Relaxed point defects in Y2W3O12 (Pbcn)

Each is one defect in a periodic cell, named by the atoms that it adds and removes. Nearby atoms may have rearranged, and its site needn't be the most stable one. Unless it was free, the lattice is the bulk crystal's, which may come from another functional.

N in place of one O atom (NO47W12Y8, charge +1), loosely relaxed in r2SCAN:
68
Lattice="0 10.0504 0 0 0 10.1581 14.0503 0 0" pbc="T T T"
O 10.679 1.616 0.298
Y 5.514 7.508 0.306
O 13.533 1.936 0.436
O 10.559 6.761 0.406
O 7.647 6.852 0.65
O 9.044 4.327 0.947
O 12.36 9.356 0.909
W 12.141 1.063 1.13
O 13.548 5.831 1.151
W 9.134 6.078 1.241
O 7.838 1.277 1.424
O 5.842 9.23 1.721
O 1.385 3.62 2.088
O 4.814 6.359 2.115
N 1.771 2.227 2.296
W 6.981 0.243 2.586
W 0.131 4.976 2.557
O 12.031 1.433 2.874
O 9.289 6.379 2.986
O 12.852 4.247 3.426
O 8.176 9.288 3.439
O 0.888 6.182 3.593
O 6.078 1.258 3.74
W 4.98 6.148 3.873
O 1.812 9.643 3.885
W 1.816 1.379 4.004
O 4.977 4.41 4.248
O 6.513 6.867 4.405
O 3.616 6.967 4.687
O 0.378 1.956 4.837
Y 8.629 7.548 4.801
O 3.212 1.935 4.95
Y 12.215 2.491 4.852
Y 1.596 7.695 5.182
O 10.236 3.28 5.302
Y 5.324 2.526 5.423
O 10.699 8.168 5.417
O 13.566 8.4 5.652
O 7.404 3.259 5.853
O 11.896 0.678 6.058
O 8.88 5.735 6.088
W 8.951 3.978 6.331
W 12.01 8.965 6.307
O 13.067 3.815 6.428
O 7.875 8.825 6.448
O 1.027 5.929 6.514
O 5.828 0.82 6.802
O 2.302 8.597 7.098
O 4.702 3.605 7.3
W 14.026 4.868 7.48
W 7.028 9.846 7.627
O 9.269 3.635 8.048
O 11.915 8.604 8.051
O 12.868 5.85 8.39
O 8.227 0.809 8.463
O 0.954 3.894 8.628
O 6.196 8.813 8.808
W 2.114 8.82 8.855
W 5.022 3.892 9.023
O 2.021 0.526 9.2
O 5.168 5.64 9.291
O 0.62 8.046 9.41
O 6.537 3.103 9.5
O 3.462 8.12 9.758
Y 8.672 2.473 9.891
Y 12.535 7.458 9.882
O 3.667 3.223 9.987
Y 1.628 2.433 10.114

N in place of one O atom (NO47W12Y8, charge +3), loosely relaxed in r2SCAN:
68
Lattice="0 10.0504 0 0 0 10.1581 14.0503 0 0" pbc="T T T"
O 10.362 6.813 0.224
Y 5.416 7.528 0.19
O 10.794 1.761 0.273
Y 1.635 2.265 0.301
O 7.5 6.841 0.514
O 12.052 9.231 0.863
O 13.671 1.55 0.984
O 8.985 4.386 0.976
W 9.007 6.159 1.156
W 12.028 0.911 1.251
O 13.233 6.005 1.333
O 5.992 9.398 1.456
O 7.837 1.532 1.635
O 1.278 3.998 1.686
O 3.029 1.157 1.947
O 4.834 6.771 2.295
W 6.783 0.471 2.547
W 0.079 5.02 2.509
O 9.141 6.629 2.877
O 11.659 1.132 2.986
O 5.391 1.43 3.441
O 13.033 3.933 3.416
W 3.459 0.786 3.598
O 0.932 6.093 3.657
O 7.761 9.584 3.674
N 1.408 0.872 3.995
W 4.852 7.353 3.951
O 4.336 9.134 3.953
O 1.71 9.75 4.11
O 6.454 7.122 4.641
Y 12.107 2.415 4.747
Y 8.717 7.689 4.771
O 3.648 6.478 4.902
O 3.411 1.949 4.97
O 10.794 8.268 5.218
O 10.198 3.252 5.286
O 7.347 3.522 5.42
Y 1.535 6.953 5.597
O 13.663 8.011 5.628
Y 5.442 2.545 5.662
O 12.375 0.549 5.914
O 8.996 5.823 5.978
W 8.885 4.068 6.171
W 12.179 8.843 6.177
O 13.017 3.467 6.469
O 8.206 8.842 6.607
O 6.124 0.811 6.673
O 1.113 5.363 6.929
O 2.281 8.426 7.108
O 4.82 3.667 7.353
W 13.855 4.417 7.712
W 7.168 9.781 7.681
O 8.945 3.609 7.887
O 11.942 8.484 7.897
O 12.728 5.532 8.497
O 6.13 8.683 8.605
O 8.182 0.696 8.764
O 0.562 3.343 8.897
W 2.005 8.77 8.854
O 1.849 0.465 9.146
W 5.011 3.825 9.134
O 0.52 7.959 9.382
O 4.992 5.549 9.531
O 6.54 3.086 9.633
Y 12.433 7.359 9.829
O 3.355 8.168 9.843
Y 8.751 2.553 9.916
O 3.661 3.009 9.936

N in place of one O atom (NO47W12Y8, charge +2, atomic moments summing to 0.7 μB), loosely relaxed in r2SCAN:
68
Lattice="0 10.0504 0 0 0 10.1581 14.0503 0 0" pbc="T T T"
Y 1.433 2.501 0.242
O 10.345 6.844 0.229
Y 5.351 7.517 0.249
O 10.465 1.656 0.428
O 13.352 1.924 0.588
O 7.476 6.85 0.561
O 12.139 9.357 0.872
O 8.955 4.417 1.057
W 11.943 1.039 1.209
W 9.001 6.195 1.192
O 13.163 6.179 1.349
O 5.974 9.342 1.478
O 1.199 4.18 1.709
O 3.298 1.211 1.823
O 7.591 1.604 1.804
O 4.853 6.584 2.253
N 2.032 1.267 2.355
W 0.03 5.237 2.541
W 6.715 0.341 2.654
O 9.182 6.671 2.904
O 11.856 1.327 2.973
O 12.966 4.18 3.461
O 0.905 6.331 3.641
O 7.83 9.468 3.645
O 5.26 0.986 3.712
W 3.292 0.785 3.779
W 5.084 6.063 3.938
O 5.169 4.271 4.055
O 2.761 9.257 4.278
O 6.581 6.796 4.551
Y 12.129 2.599 4.783
O 3.73 6.632 4.934
Y 8.678 7.632 4.863
O 3.141 1.966 5.057
O 10.774 8.297 5.273
Y 1.711 7.451 5.418
O 10.231 3.316 5.468
Y 5.321 2.688 5.598
O 13.685 8.302 5.569
O 12.221 0.71 5.919
O 7.394 3.352 5.863
O 8.927 5.811 6.152
W 12.155 8.991 6.166
O 13.226 3.649 6.373
W 8.925 4.06 6.432
O 8.031 8.917 6.572
O 5.885 0.822 6.665
O 1.129 5.781 6.724
O 4.627 3.684 7.341
O 2.258 8.604 7.278
W 13.998 4.741 7.551
W 6.977 9.848 7.656
O 11.987 8.635 7.897
O 9.12 3.697 8.159
O 12.783 5.745 8.364
O 6.023 8.725 8.643
O 7.962 0.834 8.716
O 0.819 3.765 8.751
W 1.965 8.9 9.014
W 4.845 3.918 9.103
O 1.724 0.589 9.314
O 4.807 5.66 9.406
O 0.509 8.021 9.51
O 6.4 3.246 9.632
Y 12.403 7.47 9.809
Y 8.524 2.578 10.038
O 3.526 3.126 9.969
O 3.329 8.337 10.012

N in place of one O atom (NO47W12Y8, atomic moments summing to 0.7 μB), relaxed in r2SCAN:
68
Lattice="0 10.0504 0 0 0 10.1581 14.0503 0 0" pbc="T T T"
O 10.719 1.781 0.189
O 10.369 6.825 0.223
Y 1.653 2.514 0.253
Y 5.392 7.546 0.323
O 13.578 1.816 0.607
O 7.509 6.845 0.696
O 8.979 4.354 0.9
O 12.124 9.371 0.88
W 12.053 1.08 1.135
W 9.051 6.109 1.183
O 13.241 6.246 1.306
O 7.902 1.276 1.376
O 1.201 4.173 1.71
O 5.854 9.278 1.685
O 4.751 6.426 2.166
N 2.304 1.48 2.254
W 7.033 0.252 2.54
W 0.021 5.239 2.513
O 11.804 1.402 2.869
O 9.324 6.417 2.914
O 12.869 4.243 3.363
O 8.202 9.261 3.386
O 6.173 1.272 3.713
O 0.872 6.281 3.676
W 5.02 6.101 3.895
W 2.008 1.079 4.031
O 1.983 9.353 4.147
O 5.08 4.344 4.155
O 6.564 6.825 4.394
O 0.464 1.848 4.48
Y 12.376 2.514 4.732
Y 8.681 7.538 4.759
O 3.701 6.813 4.858
O 3.326 1.796 5.016
O 10.333 3.21 5.266
O 10.734 8.231 5.282
Y 5.372 2.503 5.4
Y 1.652 7.495 5.383
O 13.6 8.258 5.738
O 7.492 3.23 5.794
O 12.077 0.667 5.962
O 9.003 5.698 5.989
W 12.045 8.961 6.239
W 9.048 3.939 6.26
O 13.13 3.763 6.422
O 7.897 8.772 6.447
O 1.158 5.784 6.731
O 5.87 0.788 6.777
O 4.76 3.666 7.225
O 2.292 8.637 7.22
W 14.016 4.772 7.583
W 7.038 9.797 7.62
O 9.343 3.617 7.988
O 11.788 8.647 7.972
O 12.856 5.819 8.429
O 8.217 0.769 8.474
O 0.824 3.744 8.749
O 6.165 8.777 8.786
W 5.028 3.948 8.96
W 2.031 8.936 8.957
O 1.995 0.64 9.257
O 5.113 5.7 9.257
O 6.562 3.193 9.447
O 0.48 8.222 9.444
Y 8.679 2.504 9.83
Y 12.408 7.523 9.821
O 3.693 3.237 9.896
O 3.336 8.206 9.92

One W vacancy (O48W11Y8, net moment 2 μB), relaxed in r2SCAN:
67
Lattice="0 10.0504 0 0 0 10.1581 14.0503 10.0504 10.1581" pbc="T T T"
O 1.947 1.686 2.183
O 0.315 6.98 3.149
O 0.022 4.306 3.153
W 4.939 6.123 3.858
W 1.911 11.232 3.903
O 1.88 9.476 4.024
O 5.101 4.389 4.22
O 3.427 6.736 4.553
O 0.458 1.808 4.712
O 3.337 11.858 4.748
Y 1.294 7.464 4.939
Y 5.361 12.547 5.385
O 7.514 13.112 5.794
O 7.789 8.862 6.399
O 0.947 5.773 6.511
O 2.165 8.517 6.947
O 5.78 10.894 6.851
O 4.719 3.595 7.266
W 0 4.77 7.619
W 7.025 9.887 7.619
O 9.331 13.646 7.971
O 8.27 10.894 8.386
O 1.068 3.743 8.618
W 2.131 8.855 8.679
O 6.261 8.862 8.838
W 5.032 3.875 8.989
O 2.161 10.632 9.001
O 5.236 5.611 9.262
O 0.633 8.227 9.36
O 6.536 13.112 9.443
O 3.499 8.096 9.529
Y 8.689 12.547 9.852
O 3.693 3.242 9.99
Y 1.689 2.308 10.196
Y 12.756 17.514 10.298
Y 5.488 7.514 10.419
O 10.713 11.858 10.489
O 13.592 11.858 10.525
O 7.694 6.977 10.729
O 10.623 16.786 10.685
O 8.949 14.44 11.017
O 12.17 9.476 11.213
W 12.139 11.232 11.334
W 9.111 16.173 11.379
O 7.866 11.277 11.518
O 5.837 9.226 11.865
O 14.028 14.356 12.084
O 13.735 17.03 12.088
O 4.905 6.347 12.253
W 7.025 10.253 12.698
O 12.104 11.737 13.054
O 9.145 16.397 13.142
O 8.213 9.226 13.53
O 6.184 11.277 13.877
O 6.357 6.977 14.667
Y 8.562 7.514 14.976
Y 12.361 12.359 15.199
O 10.357 13.292 15.405
O 10.551 8.096 15.867
O 13.418 18.278 16.035
O 8.814 15.662 16.133
O 11.889 10.632 16.394
W 9.019 13.925 16.406
W 11.919 8.855 16.716
O 12.982 13.793 16.777
O 11.885 8.517 18.448
O 13.103 15.823 18.884
